Relaxed structures from a DFT study of HNEt2 adsorbed on hydroxylated monoclinic ZrO2(-111), with 4.5 bridging OH per nm²

They can include metastable forms and reference structures, such as a clean host or a free molecule. Learned potentials proposed many of the starting structures, and made any amorphous part.

A slab (C4H23NO78Zr36), relaxed in r2SCAN+rVV10 with the first 45 atoms held:
142
Lattice="11.9703 0 0 -4.9808 11.1149 0 0 0 31" pbc="T T F"
H 0.136 2.003 5.001
H 6.455 5.707 5.001
H 0.808 9.414 5
H 7.439 2.711 5.131
H 1.79 6.416 5.131
H -3.862 10.115 5.135
O -0.314 2.757 5.399
O 6.005 6.461 5.4
O 0.357 10.167 5.4
O 7.946 3.331 5.665
O 2.297 7.037 5.664
O -3.355 10.739 5.665
O 10.665 0.424 6.316
O 5.014 4.129 6.315
O -0.636 7.834 6.316
O 4.149 0.677 6.63
O 8.146 0.699 6.563
Zr 9.684 2.355 6.648
O -1.501 4.382 6.631
O 2.496 4.404 6.561
Zr 4.033 6.059 6.648
O -3.155 8.109 6.562
O 4.819 8.087 6.63
Zr -1.617 9.764 6.647
Zr 3.741 2.632 7.046
Zr -1.91 6.337 7.046
Zr 4.411 10.042 7.046
Zr 6.226 0.108 7.101
Zr 0.575 3.813 7.1
Zr 6.894 7.518 7.101
O 1.75 2.014 7.175
O 8.07 5.719 7.178
O 2.42 9.424 7.178
Zr 0.501 0.4 7.405
Zr 6.821 4.106 7.405
Zr 1.17 7.811 7.405
O 5.89 2.14 7.743
O 0.24 5.845 7.743
O 6.559 9.55 7.743
O -0.659 2.231 8.026
O 5.661 5.936 8.027
O 0.011 9.641 8.027
O 8.57 3.07 8.241
O 2.919 6.775 8.241
O -2.731 10.48 8.24
O 3.798 3.008 8.989
O -1.852 6.722 8.985
O 4.464 10.426 8.995
O 6.694 0.197 9.329
O 1.037 3.898 9.313
O 7.35 7.613 9.321
O 0.243 0.318 9.546
O 6.56 4.015 9.545
O 0.912 7.726 9.547
Zr 5.568 2.026 9.845
Zr -0.087 5.735 9.842
Zr 6.214 9.453 9.868
O 4.248 0.464 10.009
O -1.405 4.172 10.002
O 4.91 7.871 10.013
Zr -0.282 2.34 10.165
Zr 6.036 6.047 10.161
Zr 0.392 9.754 10.169
Zr 8.62 3.561 10.254
Zr 2.967 7.256 10.262
Zr -2.679 10.967 10.257
O 9.744 1.734 10.421
O 4.09 5.426 10.416
O -1.558 9.138 10.418
Zr 8.452 0.148 10.618
Zr 2.775 3.86 10.584
Zr -2.879 7.573 10.576
O 1.778 1.873 10.885
O 8.09 5.589 10.869
O 2.448 9.281 10.893
O 7.311 1.993 11.124
O 1.646 5.692 11.111
O -3.995 9.413 11.116
O 4.542 2.875 11.444
O -1.114 6.582 11.438
O 5.212 10.29 11.473
O -0.205 2.859 12.184
O 6.089 6.534 12.189
O 0.436 10.241 12.195
O 8.984 3.701 12.382
O 3.331 7.343 12.393
O -2.31 11.08 12.395
O 8.082 0.039 12.732
O 2.446 3.75 12.694
O -3.209 7.46 12.677
Zr 1.519 1.778 13.018
Zr 7.84 5.497 13.013
Zr 2.192 9.181 13.022
O 0.268 0.181 13.293
Zr 7.762 2.098 13.302
O 6.586 3.888 13.265
Zr 2.113 5.782 13.329
O 0.932 7.583 13.271
Zr -3.54 9.497 13.31
Zr 4.597 3.256 13.381
Zr -1.056 6.97 13.373
Zr 5.26 10.674 13.491
O 9.833 1.573 13.688
Zr -1.357 3.571 13.751
O 4.189 5.214 13.801
Zr 4.967 7.231 13.774
O -1.472 8.924 13.792
Zr -0.683 10.951 13.786
O 5.839 1.494 13.878
O 0.186 5.19 13.866
O 6.526 8.877 13.854
O 3.312 1.765 14.124
O -2.335 5.485 14.12
O 3.981 9.125 14.105
O 0.34 2.543 14.792
O 6.71 6.265 14.766
O 1.058 9.977 14.77
O 8.673 3.138 15.034
O 2.982 6.819 15.043
O -2.616 10.559 15.036
H 7.215 6.93 15.248
H 1.572 10.652 15.229
H 0.848 3.191 15.293
H 1.957 0.24 15.397
H 8.223 3.894 15.431
H 2.518 7.574 15.422
H 8.534 0.771 15.776
H 10.871 0.912 15.782
N 5.468 11.105 15.915
H 7.29 10.149 16.198
H 5.362 8.46 16.353
C 9.111 0.192 16.504
H 3.658 10.327 16.598
C 6.381 10.318 16.773
C 5.795 8.987 17.205
H 6.578 8.362 17.636
H 9.567 1.928 17.7
H 6.667 10.898 17.66
C 9.098 0.95 17.821
H 5.012 9.098 17.956
H 8.069 1.113 18.146
H 9.615 0.407 18.614

A slab (C4H23NO78Zr36), relaxed in r2SCAN+rVV10 with the first 45 atoms held:
142
Lattice="11.9703 0 0 -4.9808 11.1149 0 0 0 31" pbc="T T F"
H 0.136 2.003 5.001
H 6.455 5.707 5.001
H 0.808 9.414 5
H 7.439 2.711 5.131
H 1.79 6.416 5.131
H -3.862 10.115 5.135
O -0.314 2.757 5.399
O 6.005 6.461 5.4
O 0.357 10.167 5.4
O 7.946 3.331 5.665
O 2.297 7.037 5.664
O -3.355 10.739 5.665
O 10.665 0.424 6.316
O 5.014 4.129 6.315
O -0.636 7.834 6.316
O 4.149 0.677 6.63
O 8.146 0.699 6.563
Zr 9.684 2.355 6.648
O -1.501 4.382 6.631
O 2.496 4.404 6.561
Zr 4.033 6.059 6.648
O -3.155 8.109 6.562
O 4.819 8.087 6.63
Zr -1.617 9.764 6.647
Zr 3.741 2.632 7.046
Zr -1.91 6.337 7.046
Zr 4.411 10.042 7.046
Zr 6.226 0.108 7.101
Zr 0.575 3.813 7.1
Zr 6.894 7.518 7.101
O 1.75 2.014 7.175
O 8.07 5.719 7.178
O 2.42 9.424 7.178
Zr 0.501 0.4 7.405
Zr 6.821 4.106 7.405
Zr 1.17 7.811 7.405
O 5.89 2.14 7.743
O 0.24 5.845 7.743
O 6.559 9.55 7.743
O -0.659 2.231 8.026
O 5.661 5.936 8.027
O 0.011 9.641 8.027
O 8.57 3.07 8.241
O 2.919 6.775 8.241
O -2.731 10.48 8.24
O 3.796 3.018 8.976
O -1.862 6.699 8.996
O 4.472 10.426 8.99
O 6.683 0.181 9.306
O 1.024 3.907 9.312
O 7.359 7.597 9.331
O 0.24 0.31 9.546
O 6.568 4.026 9.543
O 0.91 7.724 9.543
Zr 5.563 2.027 9.835
Zr -0.095 5.736 9.845
Zr 6.231 9.443 9.857
O 4.251 0.461 10.03
O 4.921 7.879 10.02
O -1.407 4.165 10.055
Zr -0.275 2.336 10.164
Zr 6.041 6.041 10.175
Zr 0.388 9.742 10.168
Zr 8.616 3.539 10.287
Zr 2.97 7.27 10.255
Zr -2.678 10.956 10.251
O 9.75 1.726 10.438
O 4.088 5.447 10.405
O -1.569 9.124 10.4
Zr 8.424 0.158 10.577
Zr 2.776 3.879 10.564
Zr -2.878 7.558 10.604
O 1.8 1.873 10.846
O 8.099 5.552 10.922
O 2.456 9.289 10.882
O 7.294 1.985 11.072
O 1.65 5.711 11.108
O -3.999 9.399 11.124
O 4.553 2.941 11.402
O -1.101 6.599 11.452
O 5.219 10.308 11.459
O -0.19 2.817 12.187
O 6.083 6.513 12.206
O 0.427 10.16 12.19
O 3.338 7.375 12.394
O -2.303 11.061 12.387
O 8.941 3.619 12.512
O 8.107 0.049 12.683
O 2.455 3.756 12.66
O -3.217 7.443 12.71
Zr 1.562 1.767 12.986
Zr 2.185 9.187 13.026
Zr 7.823 5.459 13.059
O 0.262 0.192 13.263
Zr 4.576 3.253 13.346
Zr 2.142 5.799 13.315
O 0.94 7.584 13.312
Zr -3.546 9.492 13.331
Zr 7.716 2.015 13.371
O 6.583 3.859 13.425
Zr -1.058 6.96 13.393
Zr 5.259 10.716 13.402
O 5.705 1.427 13.595
Zr -1.235 3.557 13.8
O 4.178 5.233 13.784
Zr 4.967 7.264 13.794
O -1.476 8.903 13.813
Zr -0.687 10.954 13.769
O 9.81 1.6 13.881
O 0.213 5.192 13.855
O 6.502 8.926 13.874
O 3.304 1.783 14.138
O -2.325 5.423 14.119
O 3.998 9.193 14.11
O 0.547 2.577 14.702
O 6.705 6.321 14.783
O 1.092 10.051 14.758
O 3.027 6.861 15.036
O -2.656 10.557 15.025
H 1.068 3.184 15.235
H 1.632 10.718 15.206
H 7.206 6.993 15.257
H 1.881 0.213 15.397
O 7.692 1.968 15.435
H 2.575 7.617 15.428
H 11.37 0.734 15.768
H 6.851 2.197 15.839
H 9.195 2.81 16.007
N 10.097 3.281 16.195
H 9.053 5.08 16.321
H -0.427 5.574 16.262
H 9.754 0.576 16.514
C 10.786 0.895 16.675
C 9.771 4.529 16.925
C 10.841 2.356 17.088
H -0.09 2.681 17.153
C -0.976 5.389 17.189
H 11.217 0.283 17.47
H -1.274 6.35 17.612
H 9.285 4.272 17.876
H -0.289 4.92 17.896
H 10.414 2.451 18.096

A slab (C4H23NO78Zr36), relaxed in r2SCAN+rVV10 with the first 45 atoms held:
142
Lattice="11.9703 0 0 -4.9808 11.1149 0 0 0 31" pbc="T T F"
H 0.136 2.003 5.001
H 6.455 5.707 5.001
H 0.808 9.414 5
H 7.439 2.711 5.131
H 1.79 6.416 5.131
H -3.862 10.115 5.135
O -0.314 2.757 5.399
O 6.005 6.461 5.4
O 0.357 10.167 5.4
O 7.946 3.331 5.665
O 2.297 7.037 5.664
O -3.355 10.739 5.665
O 10.665 0.424 6.316
O 5.014 4.129 6.315
O -0.636 7.834 6.316
O 4.149 0.677 6.63
O 8.146 0.699 6.563
Zr 9.684 2.355 6.648
O -1.501 4.382 6.631
O 2.496 4.404 6.561
Zr 4.033 6.059 6.648
O -3.155 8.109 6.562
O 4.819 8.087 6.63
Zr -1.617 9.764 6.647
Zr 3.741 2.632 7.046
Zr -1.91 6.337 7.046
Zr 4.411 10.042 7.046
Zr 6.226 0.108 7.101
Zr 0.575 3.813 7.1
Zr 6.894 7.518 7.101
O 1.75 2.014 7.175
O 8.07 5.719 7.178
O 2.42 9.424 7.178
Zr 0.501 0.4 7.405
Zr 6.821 4.106 7.405
Zr 1.17 7.811 7.405
O 5.89 2.14 7.743
O 0.24 5.845 7.743
O 6.559 9.55 7.743
O -0.659 2.231 8.026
O 5.661 5.936 8.027
O 0.011 9.641 8.027
O 8.57 3.07 8.241
O 2.919 6.775 8.241
O -2.731 10.48 8.24
O 3.798 3.009 8.988
O -1.851 6.721 8.985
O 4.465 10.425 8.997
O 6.695 0.196 9.329
O 1.037 3.898 9.313
O 7.35 7.613 9.322
O 0.243 0.318 9.545
O 6.56 4.015 9.546
O 0.913 7.726 9.547
Zr 5.569 2.025 9.844
Zr -0.086 5.734 9.842
Zr 6.213 9.455 9.871
O 4.249 0.464 10.007
O -1.404 4.171 10.003
O 4.911 7.872 10.016
Zr -0.283 2.34 10.166
Zr 6.037 6.046 10.162
Zr 0.393 9.754 10.169
Zr 8.621 3.559 10.255
Zr 2.968 7.257 10.262
Zr -2.678 10.969 10.254
O 9.744 1.733 10.421
O 4.091 5.426 10.416
O -1.556 9.138 10.417
Zr 8.453 0.148 10.62
Zr 2.776 3.861 10.583
Zr -2.877 7.572 10.573
O 1.776 1.875 10.883
O 8.094 5.585 10.868
O 2.449 9.282 10.895
O 7.311 1.991 11.124
O 1.648 5.693 11.11
O -3.992 9.414 11.112
O 4.537 2.872 11.441
O -1.113 6.581 11.436
O 5.216 10.297 11.479
O -0.212 2.852 12.191
O 6.09 6.53 12.188
O 0.441 10.244 12.195
O 8.989 3.692 12.383
O 3.336 7.348 12.395
O -2.308 11.082 12.391
O 8.087 0.041 12.736
O 2.445 3.751 12.692
O -3.21 7.456 12.673
Zr 1.521 1.778 13.016
Zr 7.842 5.492 13.01
Zr 2.193 9.182 13.023
O 6.58 3.888 13.243
O 0.272 0.181 13.291
Zr 7.754 2.097 13.307
Zr 2.113 5.783 13.33
O 0.933 7.582 13.264
Zr -3.538 9.495 13.296
Zr 4.594 3.259 13.378
Zr -1.054 6.969 13.37
Zr 5.261 10.677 13.504
O 9.826 1.57 13.734
Zr -1.36 3.566 13.758
O 4.189 5.215 13.801
Zr 4.971 7.236 13.773
O -1.472 8.924 13.778
O 6.522 8.868 13.823
Zr -0.683 10.952 13.784
O 5.835 1.497 13.877
O 0.188 5.188 13.867
O 3.311 1.765 14.124
O -2.332 5.484 14.116
O 3.982 9.13 14.116
O 0.352 2.542 14.794
O 6.713 6.263 14.766
O 1.049 9.969 14.767
O 8.633 3.163 15.023
O 2.976 6.818 15.044
O -2.612 10.55 15.031
H 7.229 6.918 15.249
H 0.861 3.192 15.291
H 1.556 10.611 15.276
H 1.958 0.225 15.401
H 8.175 3.914 15.418
H 2.504 7.566 15.427
H 11.293 0.748 15.75
N 5.704 11.059 15.933
H 9.028 1.191 16.074
H 7.324 9.764 16.056
H 3.347 9.829 16.334
C 9.534 0.467 16.711
C 6.488 10.059 16.686
H 5.862 9.171 16.812
C 3.601 10.49 17.165
H 9.889 1.032 17.581
H 2.685 10.94 17.554
H 0.611 0.346 17.903
H 4.02 9.873 17.962
C 7.021 10.542 18.026
H -4.285 9.789 18.453
H 6.229 10.737 18.751

A slab (C4H23NO78Zr36), relaxed in r2SCAN+rVV10 with the first 45 atoms held:
142
Lattice="11.9703 0 0 -4.9808 11.1149 0 0 0 31" pbc="T T F"
H 0.136 2.003 5.001
H 6.455 5.707 5.001
H 0.808 9.414 5
H 7.439 2.711 5.131
H 1.79 6.416 5.131
H -3.862 10.115 5.135
O -0.314 2.757 5.399
O 6.005 6.461 5.4
O 0.357 10.167 5.4
O 7.946 3.331 5.665
O 2.297 7.037 5.664
O -3.355 10.739 5.665
O 10.665 0.424 6.316
O 5.014 4.129 6.315
O -0.636 7.834 6.316
O 4.149 0.677 6.63
O 8.146 0.699 6.563
Zr 9.684 2.355 6.648
O -1.501 4.382 6.631
O 2.496 4.404 6.561
Zr 4.033 6.059 6.648
O -3.155 8.109 6.562
O 4.819 8.087 6.63
Zr -1.617 9.764 6.647
Zr 3.741 2.632 7.046
Zr -1.91 6.337 7.046
Zr 4.411 10.042 7.046
Zr 6.226 0.108 7.101
Zr 0.575 3.813 7.1
Zr 6.894 7.518 7.101
O 1.75 2.014 7.175
O 8.07 5.719 7.178
O 2.42 9.424 7.178
Zr 0.501 0.4 7.405
Zr 6.821 4.106 7.405
Zr 1.17 7.811 7.405
O 5.89 2.14 7.743
O 0.24 5.845 7.743
O 6.559 9.55 7.743
O -0.659 2.231 8.026
O 5.661 5.936 8.027
O 0.011 9.641 8.027
O 8.57 3.07 8.241
O 2.919 6.775 8.241
O -2.731 10.48 8.24
O 3.796 3.014 8.988
O -1.851 6.717 8.989
O 4.466 10.423 8.987
O 6.684 0.193 9.316
O 1.036 3.901 9.319
O 7.356 7.606 9.317
O 0.242 0.315 9.545
O 6.561 4.019 9.546
O 0.913 7.726 9.546
Zr 5.561 2.03 9.844
Zr -0.087 5.736 9.847
Zr 6.23 9.44 9.842
O 4.246 0.463 10.012
O -1.404 4.17 10.012
O 4.916 7.874 10.01
Zr -0.284 2.341 10.167
Zr 6.039 6.045 10.169
Zr 0.387 9.748 10.169
Zr 8.618 3.558 10.265
Zr 2.971 7.261 10.266
Zr -2.68 10.967 10.26
O 9.742 1.725 10.418
O 4.093 5.43 10.421
O -1.558 9.137 10.421
Zr 8.423 0.16 10.583
Zr 2.775 3.866 10.588
Zr -2.873 7.565 10.585
O 1.777 1.875 10.885
O 8.097 5.582 10.884
O 2.447 9.284 10.888
O 7.299 1.99 11.109
O 1.654 5.702 11.116
O -3.998 9.405 11.11
O 4.537 2.878 11.441
O -1.1 6.593 11.446
O 5.207 10.296 11.433
O -0.224 2.839 12.193
O 6.09 6.543 12.193
O 0.448 10.25 12.197
O 8.991 3.646 12.391
O 3.352 7.369 12.404
O -2.309 11.069 12.4
O 8.098 0.049 12.691
O 2.449 3.757 12.695
O -3.198 7.461 12.684
Zr 1.527 1.782 13.022
Zr 7.838 5.491 13.033
Zr 2.206 9.188 13.029
O 6.586 3.878 13.249
O 0.269 0.185 13.259
Zr 7.766 2.087 13.327
Zr 2.126 5.795 13.336
O 0.943 7.593 13.27
Zr -3.54 9.488 13.312
Zr 4.601 3.259 13.38
Zr -1.046 6.969 13.389
Zr 5.267 10.674 13.371
O 9.838 1.518 13.806
Zr -1.35 3.536 13.778
O 4.198 5.217 13.808
Zr 4.997 7.245 13.8
O -1.465 8.936 13.799
O 6.501 8.918 13.826
Zr -0.675 10.951 13.777
O 5.843 1.49 13.871
O 0.203 5.203 13.88
O 3.323 1.756 14.117
O -2.317 5.45 14.083
O 3.998 9.178 14.13
O 6.763 6.311 14.74
O 0.396 2.567 14.765
O 1.059 9.974 14.774
O 8.64 3.146 15.033
O 3.015 6.845 15.043
O -2.678 10.54 15.058
H 0.904 3.221 15.259
H 7.343 6.892 15.3
H 1.569 10.618 15.276
H 1.845 0.189 15.427
H 8.182 3.901 15.42
H 2.565 7.603 15.435
H -1.449 6.428 16.035
H -3.207 8.818 16.101
H -0.999 8.126 16.381
H 6.506 9.08 16.428
N 8.28 8.018 16.516
C -1.379 7.195 16.812
H 5.974 6.702 17.151
C 7.091 8.562 17.193
H -0.655 6.845 17.549
C -2.741 7.403 17.453
H 8.828 6.444 17.788
C 6.241 7.491 17.857
H 7.385 9.312 17.945
H 5.32 7.933 18.239
H -2.631 8.034 18.351
H 6.758 7.03 18.7
